Relaxed structures from a DFT study of MoF4 adsorbed on Mo/Si-terminated tetragonal MoSi2(110)

They can include metastable forms and reference structures, such as a clean host or a free molecule. Learned potentials proposed many of the starting structures, and made any amorphous part.

A slab (F4Mo29Si56), relaxed in rev-vdW-DF2 with the first 42 atoms held:
89
Lattice="12.0174 0 0 -6.0044 10.4182 0 0 0 22.5" pbc="T T F"
Si 10.746 0.245 6
Mo 8.155 0.744 6
Si 5.564 1.243 6
Si 3.021 1.733 6
Mo 0.43 2.232 6
Si 9.857 2.732 6
Si 7.314 3.222 6
Mo 4.723 3.721 6
Si 2.132 4.22 6
Si -0.411 4.71 6
Mo -3.002 5.209 6
Si 6.424 5.708 6
Si 3.881 6.198 6
Mo 1.29 6.697 6
Si -1.301 7.197 6
Si -3.844 7.686 6
Mo 5.583 8.186 6
Si 2.992 8.685 6
Si 0.449 9.175 6
Mo -2.142 9.674 6
Si -4.733 10.173 6
Mo 0 0 8.274
Si 9.426 0.499 8.274
Si 6.884 0.989 8.274
Mo 4.293 1.488 8.274
Si 1.702 1.988 8.274
Si -0.841 2.477 8.274
Mo 8.585 2.977 8.274
Si 5.994 3.476 8.274
Si 3.451 3.966 8.274
Mo 0.86 4.465 8.274
Si -1.731 4.964 8.274
Si 7.744 5.454 8.274
Mo 5.153 5.953 8.274
Si 2.562 6.452 8.274
Si 0.019 6.942 8.274
Mo -2.572 7.441 8.274
Si 6.854 7.941 8.274
Si 4.312 8.431 8.274
Mo 1.721 8.93 8.274
Si -0.871 9.429 8.274
Si -3.413 9.919 8.274
Mo 8.153 0.73 10.524
Mo 0.433 2.247 10.524
Mo 4.723 3.72 10.516
Mo -3.002 5.207 10.519
Si 3.904 6.194 10.524
Mo 1.29 6.697 10.545
Si -1.324 7.201 10.523
Mo 5.583 8.188 10.519
Mo -2.142 9.675 10.516
Si 10.745 0.249 10.569
Si 5.568 1.242 10.569
Si 3.017 1.735 10.569
Si 9.858 2.728 10.569
Si 7.313 3.216 10.57
Si 2.132 4.214 10.588
Si -0.414 4.705 10.59
Si 6.439 5.703 10.571
Si -3.858 7.692 10.571
Si 2.995 8.69 10.59
Si 0.448 9.181 10.588
Si -4.732 10.179 10.57
Mo 0.003 0.031 12.714
Mo 4.293 1.488 12.711
Mo 8.582 2.946 12.714
Mo 5.16 5.952 12.699
Si 2.661 6.435 12.711
Si -0.08 6.96 12.711
Mo -2.579 7.443 12.699
Si 9.396 0.501 12.824
Si 6.909 0.975 12.824
Si 1.677 2.002 12.824
Si -0.811 2.475 12.824
Si 5.979 3.476 12.832
Si 3.518 3.94 12.838
Mo 0.872 4.524 12.83
Si -1.807 4.954 12.844
Si 7.774 5.439 12.849
Si 6.824 7.956 12.849
Si 4.388 8.441 12.845
Mo 1.708 8.87 12.83
Si -0.937 9.455 12.837
Si -3.398 9.919 12.832
Mo 1.29 6.7 14.786
F 0.911 4.732 15.027
F 1.669 8.668 15.028
F 3.122 6.342 15.286
F -0.545 7.054 15.282

A slab (F4Mo29Si56), relaxed in rev-vdW-DF2 with the first 42 atoms held:
89
Lattice="12.0174 0 0 -6.0044 10.4182 0 0 0 22.5" pbc="T T F"
Si 10.746 0.245 6
Mo 8.155 0.744 6
Si 5.564 1.243 6
Si 3.021 1.733 6
Mo 0.43 2.232 6
Si 9.857 2.732 6
Si 7.314 3.222 6
Mo 4.723 3.721 6
Si 2.132 4.22 6
Si -0.411 4.71 6
Mo -3.002 5.209 6
Si 6.424 5.708 6
Si 3.881 6.198 6
Mo 1.29 6.697 6
Si -1.301 7.197 6
Si -3.844 7.686 6
Mo 5.583 8.186 6
Si 2.992 8.685 6
Si 0.449 9.175 6
Mo -2.142 9.674 6
Si -4.733 10.173 6
Mo 0 0 8.274
Si 9.426 0.499 8.274
Si 6.884 0.989 8.274
Mo 4.293 1.488 8.274
Si 1.702 1.988 8.274
Si -0.841 2.477 8.274
Mo 8.585 2.977 8.274
Si 5.994 3.476 8.274
Si 3.451 3.966 8.274
Mo 0.86 4.465 8.274
Si -1.731 4.964 8.274
Si 7.744 5.454 8.274
Mo 5.153 5.953 8.274
Si 2.562 6.452 8.274
Si 0.019 6.942 8.274
Mo -2.572 7.441 8.274
Si 6.854 7.941 8.274
Si 4.312 8.431 8.274
Mo 1.721 8.93 8.274
Si -0.871 9.429 8.274
Si -3.413 9.919 8.274
Mo 8.155 0.743 10.516
Mo 0.431 2.23 10.519
Si 7.337 3.217 10.523
Mo 4.723 3.721 10.545
Si 2.108 4.224 10.523
Mo -3.003 5.212 10.519
Mo 1.291 6.698 10.516
Mo 5.581 8.172 10.524
Mo -2.14 9.688 10.524
Si 10.745 0.239 10.57
Si 5.565 1.237 10.588
Si 3.018 1.728 10.589
Si 9.871 2.726 10.571
Si -0.426 4.715 10.571
Si 6.428 5.713 10.589
Si 3.881 6.204 10.588
Si -1.299 7.202 10.57
Si -3.845 7.69 10.569
Si 2.996 8.683 10.569
Si 0.445 9.176 10.569
Si -4.731 10.169 10.569
Mo 8.592 2.975 12.698
Si 6.094 3.458 12.71
Si 3.352 3.983 12.71
Mo 0.854 4.466 12.698
Mo -2.569 7.472 12.714
Mo 1.721 8.93 12.711
Mo 6.011 10.387 12.714
Si 9.411 0.5 12.833
Si 6.95 0.964 12.837
Mo 4.305 1.548 12.83
Si 1.626 1.977 12.845
Si -0.81 2.462 12.849
Si -1.762 4.979 12.85
Si 7.819 5.465 12.845
Mo 5.141 5.894 12.83
Si 2.496 6.478 12.837
Si 0.035 6.942 12.833
Si 6.824 7.943 12.825
Si 4.336 8.416 12.824
Si -0.895 9.443 12.824
Si -3.383 9.917 12.825
Mo 4.723 3.72 14.786
F 4.346 1.752 15.027
F 5.101 5.689 15.026
F 6.556 3.367 15.285
F 2.89 4.074 15.285

A slab (F4Mo29Si56, net moment 0.3 μB), relaxed in rev-vdW-DF2 with the first 42 atoms held:
89
Lattice="12.0174 0 0 -6.0044 10.4182 0 0 0 22.5" pbc="T T F"
Si 10.746 0.245 6
Mo 8.155 0.744 6
Si 5.564 1.243 6
Si 3.021 1.733 6
Mo 0.43 2.232 6
Si 9.857 2.732 6
Si 7.314 3.222 6
Mo 4.723 3.721 6
Si 2.132 4.22 6
Si -0.411 4.71 6
Mo -3.002 5.209 6
Si 6.424 5.708 6
Si 3.881 6.198 6
Mo 1.29 6.697 6
Si -1.301 7.197 6
Si -3.844 7.686 6
Mo 5.583 8.186 6
Si 2.992 8.685 6
Si 0.449 9.175 6
Mo -2.142 9.674 6
Si -4.733 10.173 6
Mo 0 0 8.274
Si 9.426 0.499 8.274
Si 6.884 0.989 8.274
Mo 4.293 1.488 8.274
Si 1.702 1.988 8.274
Si -0.841 2.477 8.274
Mo 8.585 2.977 8.274
Si 5.994 3.476 8.274
Si 3.451 3.966 8.274
Mo 0.86 4.465 8.274
Si -1.731 4.964 8.274
Si 7.744 5.454 8.274
Mo 5.153 5.953 8.274
Si 2.562 6.452 8.274
Si 0.019 6.942 8.274
Mo -2.572 7.441 8.274
Si 6.854 7.941 8.274
Si 4.312 8.431 8.274
Mo 1.721 8.93 8.274
Si -0.871 9.429 8.274
Si -3.413 9.919 8.274
Mo 8.155 0.744 10.505
Mo 0.431 2.248 10.537
Mo 4.715 3.728 10.518
Mo -3.001 5.223 10.534
Mo 1.289 6.683 10.534
Mo 5.591 8.179 10.518
Mo -2.142 9.659 10.536
Si 10.749 0.237 10.566
Si 5.561 1.251 10.566
Si 3.015 1.734 10.568
Si 9.856 2.715 10.555
Si 7.301 3.215 10.553
Si 2.123 4.226 10.59
Si -0.409 4.712 10.573
Si 6.429 5.708 10.571
Si 3.877 6.198 10.57
Si -1.303 7.195 10.573
Si -3.835 7.681 10.59
Si 3.004 8.692 10.553
Si 0.45 9.191 10.555
Si -4.727 10.173 10.568
Mo 4.274 1.5 12.713
Mo 8.567 2.945 12.691
Si -1.794 4.82 12.749
Mo 5.153 5.953 12.709
Si 0.082 7.086 12.748
Mo 1.739 8.962 12.691
Mo -5.986 10.407 12.712
Si 9.417 0.507 12.809
Si 6.892 0.981 12.809
Si 1.679 2.009 12.836
Si -0.846 2.404 12.841
Si 5.965 3.476 12.815
Si 3.457 3.964 12.818
Mo 0.811 4.491 12.846
Si 7.717 5.391 12.846
Si 2.589 6.515 12.845
Mo -2.523 7.417 12.845
Si 6.849 7.943 12.818
Si 4.341 8.431 12.815
Si -0.867 9.501 12.841
Si -3.391 9.898 12.836
Mo -0.854 5.952 14.774
F 0.716 4.686 15.01
F -2.424 7.218 15.009
F -1.97 4.519 15.413
F 0.258 7.388 15.412
